Relaxed structures: Cu6Zn

Films of Cu6Zn were cut with (11-20) or (10-11) faces. Each has the bulk's composition, and bare surfaces. Indices refer to the conventional cell of the ordered crystal (R-3). On the cubic axes of the simpler crystal in which Cu and Zn aren't told apart, (11-20) is of the type {321} and (10-11) is of the type {531}. The in-plane lattice was held at the bulk's, and all atoms relaxed.

The (11-20) surface of Cu6Zn (R-3), 10.1 Å film, relaxed in r2SCAN:
21
Lattice="4.414 0.0068 0 -1.4793 5.5033 0 0 0 22.6092" pbc="T T F"
Cu 2.92 0.718 6.656
Cu -0.749 5.139 7.069
Cu 1.48 3.946 7.479
Zn -0.722 2.764 7.824
Cu 1.463 1.623 8.39
Cu 3.692 0.426 8.923
Cu 0.017 4.733 9.398
Cu 2.207 3.54 9.868
Cu 0.001 2.385 10.334
Cu 2.205 1.204 10.809
Zn 0 0 11.305
Cu 0.729 4.306 11.8
Cu 2.934 3.125 12.276
Cu 0.727 1.97 12.741
Cu 2.917 0.777 13.211
Cu -0.757 5.084 13.686
Cu 1.472 3.888 14.22
Zn 3.656 2.746 14.785
Cu 1.455 1.564 15.13
Cu 3.683 0.371 15.54
Cu 0.015 4.792 15.953

The (11-20) surface of Cu6Zn (R-3), 10.1 Å film, relaxed in PBEsol:
21
Lattice="4.3976 0.0068 0 -1.4738 5.4828 0 0 0 22.6092" pbc="T T F"
Cu 2.911 0.719 6.669
Cu -0.744 5.124 7.081
Cu 1.477 3.932 7.491
Zn -0.716 2.755 7.834
Cu 1.46 1.616 8.402
Cu 3.68 0.424 8.932
Cu 0.019 4.716 9.405
Cu 2.2 3.528 9.872
Cu 0.001 2.377 10.337
Cu 2.198 1.201 10.81
Zn 0 0 11.305
Cu 0.726 4.289 11.799
Cu 2.923 3.113 12.272
Cu 0.723 1.961 12.737
Cu 2.905 0.773 13.204
Cu -0.756 5.066 13.677
Cu 1.464 3.873 14.207
Zn 3.639 2.734 14.775
Cu 1.447 1.557 15.118
Cu 3.668 0.365 15.529
Cu 0.013 4.771 15.94
